Relaxed structures from a DFT study of Ru(CH2CHCH2)2(cod) adsorbed on Ru(0001)

They can include metastable forms and reference structures, such as a clean host or a free molecule. Learned potentials proposed many of the starting structures, and made any amorphous part.

A slab (C14H22Ru101), relaxed in rev-vdW-DF2 with the first 50 atoms held:
137
Lattice="13.5531 0 0 -6.7765 11.7373 0 0 0 27.5" pbc="T T F"
Ru 0 1.565 6
Ru 2.711 1.565 6
Ru 5.421 1.565 6
Ru 8.132 1.565 6
Ru 10.842 1.565 6
Ru -1.355 3.912 6
Ru 1.355 3.912 6
Ru 4.066 3.912 6
Ru 6.777 3.912 6
Ru 9.487 3.912 6
Ru -2.711 6.26 6
Ru 0 6.26 6
Ru 2.711 6.26 6
Ru 5.421 6.26 6
Ru 8.132 6.26 6
Ru -4.066 8.607 6
Ru -1.355 8.607 6
Ru 1.355 8.607 6
Ru 4.066 8.607 6
Ru 6.776 8.607 6
Ru -5.421 10.955 6
Ru -2.711 10.955 6
Ru 0 10.955 6
Ru 2.711 10.955 6
Ru 5.421 10.955 6
Ru 1.355 0.782 8.138
Ru 4.066 0.782 8.138
Ru 6.777 0.782 8.138
Ru 9.487 0.782 8.138
Ru 12.198 0.782 8.138
Ru 0 3.13 8.138
Ru 2.711 3.13 8.138
Ru 5.421 3.13 8.138
Ru 8.132 3.13 8.138
Ru 10.843 3.13 8.138
Ru -1.355 5.477 8.138
Ru 1.355 5.477 8.138
Ru 4.066 5.477 8.138
Ru 6.777 5.477 8.138
Ru 9.487 5.477 8.138
Ru -2.711 7.825 8.138
Ru 0 7.825 8.138
Ru 2.711 7.825 8.138
Ru 5.421 7.825 8.138
Ru 8.132 7.825 8.138
Ru -4.066 10.172 8.138
Ru -1.355 10.172 8.138
Ru 1.355 10.172 8.138
Ru 4.066 10.172 8.138
Ru 6.777 10.172 8.138
Ru -2.709 10.954 10.241
Ru -0.002 1.567 10.278
Ru 2.71 1.568 10.277
Ru 5.422 1.572 10.274
Ru 8.132 1.566 10.277
Ru 10.841 1.566 10.275
Ru -1.359 3.912 10.274
Ru 1.354 3.914 10.277
Ru 4.065 3.917 10.271
Ru 6.774 3.913 10.277
Ru 9.487 3.911 10.274
Ru -2.712 6.261 10.276
Ru 0.001 6.26 10.278
Ru 2.711 6.261 10.277
Ru 5.418 6.261 10.276
Ru 8.13 6.261 10.279
Ru -4.07 8.614 10.28
Ru -1.353 8.607 10.278
Ru 1.357 8.607 10.272
Ru 4.065 8.606 10.277
Ru 6.772 8.606 10.27
Ru -5.423 10.95 10.277
Ru 0.004 10.953 10.279
Ru 2.708 10.953 10.278
Ru 5.42 10.954 10.279
Ru 1.312 0.808 12.335
Ru 4.065 0.793 12.346
Ru 6.818 0.806 12.337
Ru 9.489 0.778 12.343
Ru 12.197 0.782 12.341
Ru 0.002 3.134 12.344
Ru 2.704 3.141 12.339
Ru 5.419 3.141 12.341
Ru 8.131 3.134 12.341
Ru 10.841 3.129 12.339
Ru -1.353 5.48 12.343
Ru 1.354 5.474 12.342
Ru 4.065 5.478 12.344
Ru 6.779 5.479 12.341
Ru 9.485 5.481 12.341
Ru -2.71 7.775 12.332
Ru 0.006 7.816 12.341
Ru 2.709 7.825 12.345
Ru 5.421 7.823 12.346
Ru 8.121 7.81 12.336
Ru 1.365 10.168 12.342
Ru 4.066 10.175 12.342
Ru 6.755 10.166 12.337
Ru -4.077 10.181 12.387
Ru -1.337 10.153 12.368
C -2.673 10.947 14.058
H 4.213 0.33 14.273
H -1.679 10.396 14.28
C -3.844 10.339 14.714
H 6.421 1.007 14.827
H 5.123 2.92 14.945
H -3.81 9.26 14.878
H 1.69 0.377 15.027
H 3.092 1.838 15.17
C -4.8 11.134 15.436
C 6.249 1.33 15.881
C 5.107 2.357 15.902
H -5.645 10.595 15.878
C 3.736 1.717 16.053
H 7.21 1.793 16.181
H -2.113 8.518 16.259
H -0.214 10.958 16.44
Ru -2.967 11.279 16.583
C 5.972 0.104 16.713
H 5.266 3.116 16.684
H -4.452 8.938 16.963
C -2.299 9.211 17.086
H 1.982 1.488 17.256
C 3.076 1.516 17.28
C -3.633 9.425 17.5
H -1.47 9.301 17.79
C 5.424 0.145 18.009
H 5.817 2.221 18.443
C -3.927 10.484 18.401
C 3.665 1.884 18.62
H -4.978 10.74 18.56
H -1.149 11.021 18.65
C 5.129 1.428 18.771
H 3.582 2.978 18.773
H -3.277 10.681 19.254
H 3.051 1.421 19.408
H 5.348 1.264 19.837

A slab (C14H22Ru101), relaxed in rev-vdW-DF2 with the first 50 atoms held:
137
Lattice="13.5531 0 0 -6.7765 11.7373 0 0 0 27.5" pbc="T T F"
Ru 0 1.565 6
Ru 2.711 1.565 6
Ru 5.421 1.565 6
Ru 8.132 1.565 6
Ru 10.842 1.565 6
Ru -1.355 3.912 6
Ru 1.355 3.912 6
Ru 4.066 3.912 6
Ru 6.777 3.912 6
Ru 9.487 3.912 6
Ru -2.711 6.26 6
Ru 0 6.26 6
Ru 2.711 6.26 6
Ru 5.421 6.26 6
Ru 8.132 6.26 6
Ru -4.066 8.607 6
Ru -1.355 8.607 6
Ru 1.355 8.607 6
Ru 4.066 8.607 6
Ru 6.776 8.607 6
Ru -5.421 10.955 6
Ru -2.711 10.955 6
Ru 0 10.955 6
Ru 2.711 10.955 6
Ru 5.421 10.955 6
Ru 1.355 0.782 8.138
Ru 4.066 0.782 8.138
Ru 6.777 0.782 8.138
Ru 9.487 0.782 8.138
Ru 12.198 0.782 8.138
Ru 0 3.13 8.138
Ru 2.711 3.13 8.138
Ru 5.421 3.13 8.138
Ru 8.132 3.13 8.138
Ru 10.843 3.13 8.138
Ru -1.355 5.477 8.138
Ru 1.355 5.477 8.138
Ru 4.066 5.477 8.138
Ru 6.777 5.477 8.138
Ru 9.487 5.477 8.138
Ru -2.711 7.825 8.138
Ru 0 7.825 8.138
Ru 2.711 7.825 8.138
Ru 5.421 7.825 8.138
Ru 8.132 7.825 8.138
Ru -4.066 10.172 8.138
Ru -1.355 10.172 8.138
Ru 1.355 10.172 8.138
Ru 4.066 10.172 8.138
Ru 6.777 10.172 8.138
Ru -0.003 1.567 10.268
Ru 2.71 1.565 10.277
Ru 5.421 1.564 10.274
Ru 8.131 1.567 10.267
Ru 10.842 1.564 10.275
Ru -1.357 3.913 10.278
Ru 1.351 3.913 10.281
Ru 4.066 3.914 10.276
Ru 6.774 3.911 10.282
Ru 9.486 3.912 10.279
Ru -2.713 6.263 10.272
Ru -0.001 6.262 10.276
Ru 2.707 6.264 10.271
Ru 5.419 6.26 10.272
Ru 8.129 6.261 10.278
Ru -4.065 8.607 10.274
Ru -1.358 8.608 10.274
Ru 1.354 8.61 10.272
Ru 4.065 8.614 10.273
Ru 6.777 8.61 10.273
Ru -5.424 10.958 10.278
Ru -2.712 10.955 10.284
Ru 0.001 10.956 10.277
Ru 2.712 10.954 10.276
Ru 5.419 10.955 10.276
Ru 4.07 0.726 12.341
Ru 1.333 0.76 12.333
Ru 6.803 0.755 12.331
Ru 9.486 0.785 12.343
Ru 12.2 0.784 12.345
Ru -0.028 3.13 12.335
Ru 8.157 3.131 12.335
Ru 10.843 3.127 12.344
Ru -1.357 5.478 12.341
Ru 1.324 5.509 12.33
Ru 4.064 5.537 12.33
Ru 6.801 5.503 12.332
Ru 9.486 5.477 12.342
Ru -2.711 7.825 12.341
Ru 0.006 7.825 12.342
Ru 2.71 7.832 12.341
Ru 5.423 7.83 12.341
Ru 8.128 7.825 12.343
Ru -4.071 10.173 12.343
Ru -1.352 10.17 12.343
Ru 1.354 10.174 12.343
Ru 4.066 10.174 12.344
Ru 6.778 10.174 12.342
Ru 2.695 3.134 12.367
Ru 5.439 3.127 12.392
H 2.597 4.076 14.393
C 4.185 2.469 14.505
H 4.228 1.369 14.63
C 2.88 3.061 14.733
C 5.451 3.135 14.673
H 5.557 4.222 14.685
H 3.795 5.611 14.655
H 2.044 2.379 14.912
H 6.317 2.539 14.963
H 5.562 6.991 15.187
C 3.982 5.66 15.753
H 7.012 5.363 15.986
H 1.891 5.286 16.07
C 5.18 6.523 16.112
H 2.84 1.06 16.535
Ru 4.029 3.618 16.555
C 2.848 5.475 16.573
C 6.31 5.705 16.766
H 4.862 7.357 16.757
H 5.263 0.993 16.978
C 3.259 1.712 17.308
H 6.911 6.346 17.441
C 4.645 1.692 17.548
H 1.431 2.853 17.491
C 5.8 4.5 17.526
H 6.54 3.707 17.677
C 2.463 2.766 17.843
H 2.468 7.134 17.891
C 2.715 6.057 17.959
C 4.711 4.551 18.426
H 5.058 1.982 18.515
H 1.854 5.578 18.452
H 4.668 6.69 18.709
C 3.982 5.835 18.804
H 2.619 3.107 18.867
H 4.693 3.789 19.21
H 3.708 5.789 19.869

A slab (C14H22Ru101), relaxed in rev-vdW-DF2 with the first 50 atoms held:
137
Lattice="13.5531 0 0 -6.7765 11.7373 0 0 0 27.5" pbc="T T F"
Ru 0 1.565 6
Ru 2.711 1.565 6
Ru 5.421 1.565 6
Ru 8.132 1.565 6
Ru 10.842 1.565 6
Ru -1.355 3.912 6
Ru 1.355 3.912 6
Ru 4.066 3.912 6
Ru 6.777 3.912 6
Ru 9.487 3.912 6
Ru -2.711 6.26 6
Ru 0 6.26 6
Ru 2.711 6.26 6
Ru 5.421 6.26 6
Ru 8.132 6.26 6
Ru -4.066 8.607 6
Ru -1.355 8.607 6
Ru 1.355 8.607 6
Ru 4.066 8.607 6
Ru 6.776 8.607 6
Ru -5.421 10.955 6
Ru -2.711 10.955 6
Ru 0 10.955 6
Ru 2.711 10.955 6
Ru 5.421 10.955 6
Ru 1.355 0.782 8.138
Ru 4.066 0.782 8.138
Ru 6.777 0.782 8.138
Ru 9.487 0.782 8.138
Ru 12.198 0.782 8.138
Ru 0 3.13 8.138
Ru 2.711 3.13 8.138
Ru 5.421 3.13 8.138
Ru 8.132 3.13 8.138
Ru 10.843 3.13 8.138
Ru -1.355 5.477 8.138
Ru 1.355 5.477 8.138
Ru 4.066 5.477 8.138
Ru 6.777 5.477 8.138
Ru 9.487 5.477 8.138
Ru -2.711 7.825 8.138
Ru 0 7.825 8.138
Ru 2.711 7.825 8.138
Ru 5.421 7.825 8.138
Ru 8.132 7.825 8.138
Ru -4.066 10.172 8.138
Ru -1.355 10.172 8.138
Ru 1.355 10.172 8.138
Ru 4.066 10.172 8.138
Ru 6.777 10.172 8.138
Ru -0.003 1.565 10.274
Ru 2.711 1.568 10.277
Ru 5.421 1.567 10.267
Ru 8.13 1.565 10.279
Ru 10.843 1.564 10.273
Ru -1.354 3.914 10.277
Ru 1.355 3.912 10.273
Ru 4.065 3.916 10.275
Ru 6.775 3.914 10.275
Ru 9.486 3.915 10.278
Ru -2.712 6.259 10.282
Ru 0 6.259 10.271
Ru 2.714 6.258 10.273
Ru 5.419 6.26 10.275
Ru 8.13 6.259 10.268
Ru -4.068 8.608 10.277
Ru -1.355 8.607 10.275
Ru 1.354 8.607 10.271
Ru 4.067 8.608 10.273
Ru 6.775 8.606 10.277
Ru -5.424 10.956 10.284
Ru -2.713 10.957 10.274
Ru -0.001 10.955 10.28
Ru 2.711 10.953 10.278
Ru 5.42 10.957 10.274
Ru 1.354 0.788 12.342
Ru 4.053 0.82 12.33
Ru 6.79 0.806 12.334
Ru 9.487 0.783 12.341
Ru 12.197 0.783 12.342
Ru 0.003 3.135 12.343
Ru 2.711 3.13 12.342
Ru 5.423 3.129 12.343
Ru 8.13 3.131 12.343
Ru 10.841 3.13 12.341
Ru -1.343 5.442 12.332
Ru 1.358 5.477 12.342
Ru 4.065 5.479 12.345
Ru 6.779 5.477 12.344
Ru 9.472 5.457 12.335
Ru 0.052 7.796 12.33
Ru 2.713 7.825 12.342
Ru 5.423 7.825 12.343
Ru 8.097 7.818 12.333
Ru -4.116 10.204 12.342
Ru 1.39 10.18 12.332
Ru 4.063 10.168 12.344
Ru 6.772 10.171 12.343
Ru -2.717 7.81 12.372
Ru -1.348 10.19 12.378
H -1.94 7.254 14.477
C -2.598 9.414 14.471
H -3.547 9.983 14.564
C -2.714 7.992 14.74
H -0.402 9.79 14.659
C -1.409 10.211 14.658
H -0.046 7.568 14.815
H -3.715 7.589 14.913
H -1.523 11.266 14.911
H 1.988 8.503 15.351
C 0.047 7.784 15.9
H 1.219 10.606 15.975
H -1.298 6.158 16.296
C 1.362 8.457 16.259
H -4.563 9.025 16.436
Ru -1.753 8.86 16.57
C -0.689 6.942 16.762
C 1.16 9.883 16.806
H -3.488 11.217 16.761
H 1.918 7.831 16.974
C -3.822 9.142 17.233
C -3.186 10.385 17.405
C -0.168 10.06 17.511
H 1.983 10.16 17.493
H -3.707 7.012 17.579
H -0.514 11.098 17.575
C -3.301 7.983 17.875
H 0.534 5.916 18.206
C -0.294 6.65 18.189
H -2.771 10.681 18.369
C -0.676 9.148 18.464
H -1.145 6.161 18.689
H -2.958 8.034 18.909
H 1.17 8.115 18.884
C 0.089 7.926 18.958
H -1.379 9.555 19.197
H -0.118 7.784 20.029

A slab (C14H22Ru101), relaxed in rev-vdW-DF2 with the first 50 atoms held:
137
Lattice="13.5531 0 0 -6.7765 11.7373 0 0 0 27.5" pbc="T T F"
Ru 0 1.565 6
Ru 2.711 1.565 6
Ru 5.421 1.565 6
Ru 8.132 1.565 6
Ru 10.842 1.565 6
Ru -1.355 3.912 6
Ru 1.355 3.912 6
Ru 4.066 3.912 6
Ru 6.777 3.912 6
Ru 9.487 3.912 6
Ru -2.711 6.26 6
Ru 0 6.26 6
Ru 2.711 6.26 6
Ru 5.421 6.26 6
Ru 8.132 6.26 6
Ru -4.066 8.607 6
Ru -1.355 8.607 6
Ru 1.355 8.607 6
Ru 4.066 8.607 6
Ru 6.776 8.607 6
Ru -5.421 10.955 6
Ru -2.711 10.955 6
Ru 0 10.955 6
Ru 2.711 10.955 6
Ru 5.421 10.955 6
Ru 1.355 0.782 8.138
Ru 4.066 0.782 8.138
Ru 6.777 0.782 8.138
Ru 9.487 0.782 8.138
Ru 12.198 0.782 8.138
Ru 0 3.13 8.138
Ru 2.711 3.13 8.138
Ru 5.421 3.13 8.138
Ru 8.132 3.13 8.138
Ru 10.843 3.13 8.138
Ru -1.355 5.477 8.138
Ru 1.355 5.477 8.138
Ru 4.066 5.477 8.138
Ru 6.777 5.477 8.138
Ru 9.487 5.477 8.138
Ru -2.711 7.825 8.138
Ru 0 7.825 8.138
Ru 2.711 7.825 8.138
Ru 5.421 7.825 8.138
Ru 8.132 7.825 8.138
Ru -4.066 10.172 8.138
Ru -1.355 10.172 8.138
Ru 1.355 10.172 8.138
Ru 4.066 10.172 8.138
Ru 6.777 10.172 8.138
Ru 0.002 1.567 10.271
Ru 2.704 1.565 10.267
Ru 5.425 1.558 10.268
Ru 8.133 1.565 10.272
Ru 10.841 1.565 10.274
Ru -1.356 3.911 10.279
Ru 1.353 3.909 10.273
Ru 4.062 3.916 10.266
Ru 6.783 3.916 10.275
Ru 9.487 3.911 10.277
Ru -2.713 6.262 10.274
Ru 0 6.26 10.284
Ru 2.708 6.263 10.272
Ru 5.42 6.264 10.286
Ru 8.129 6.26 10.281
Ru -4.067 8.606 10.276
Ru -1.358 8.608 10.275
Ru 1.355 8.609 10.275
Ru 4.066 8.611 10.27
Ru 6.774 8.607 10.276
Ru -5.423 10.956 10.277
Ru -2.712 10.954 10.286
Ru 0 10.954 10.274
Ru 2.711 10.957 10.276
Ru 5.419 10.956 10.275
Ru 4.064 0.739 12.34
Ru 1.327 0.767 12.338
Ru 6.806 0.76 12.338
Ru 9.486 0.783 12.345
Ru 12.202 0.785 12.343
Ru -0.016 3.128 12.34
Ru 5.439 3.098 12.333
Ru 8.144 3.126 12.343
Ru 10.851 3.129 12.342
Ru -1.359 5.475 12.343
Ru 1.316 5.498 12.33
Ru 6.804 5.494 12.341
Ru 9.488 5.477 12.342
Ru -2.711 7.824 12.342
Ru 0.002 7.828 12.343
Ru 2.701 7.846 12.333
Ru 5.428 7.848 12.34
Ru 8.129 7.825 12.343
Ru -4.072 10.167 12.343
Ru -1.353 10.172 12.344
Ru 1.354 10.172 12.342
Ru 4.066 10.173 12.343
Ru 6.779 10.176 12.34
Ru 2.74 3.143 12.397
Ru 4.052 5.52 12.361
C 4.075 2.636 14.2
H 5.163 2.967 14.293
H 4.327 5.511 14.375
H 3.946 1.608 14.588
C 3.088 3.637 14.609
H 6.153 4.832 14.601
H 7.907 3.362 14.83
C 3.453 5.014 14.885
H 2.122 3.279 14.973
H 2.641 5.714 15.107
H 6.638 1.531 15.46
C 6.324 4.542 15.659
C 7.428 3.514 15.823
H 5.516 6.435 16.248
C 6.905 2.16 16.329
Ru 4.373 3.944 16.529
H 8.231 3.91 16.465
C 5.947 5.498 16.621
H 1.649 4.566 16.786
H 7.706 1.603 16.855
H 2.132 2.14 16.985
C 5.696 2.296 17.227
H 5.087 1.389 17.32
C 2.433 4.223 17.467
C 2.728 2.847 17.57
H 3.191 6.223 17.785
H 7.549 6.093 17.924
C 3.339 5.167 18.026
C 6.565 5.589 17.994
C 5.594 3.251 18.259
H 7.684 3.763 18.423
H 3.151 2.43 18.484
H 5.935 6.241 18.618
C 6.707 4.208 18.661
H 3.793 4.984 19.001
H 4.901 3.018 19.072
H 6.692 4.331 19.755
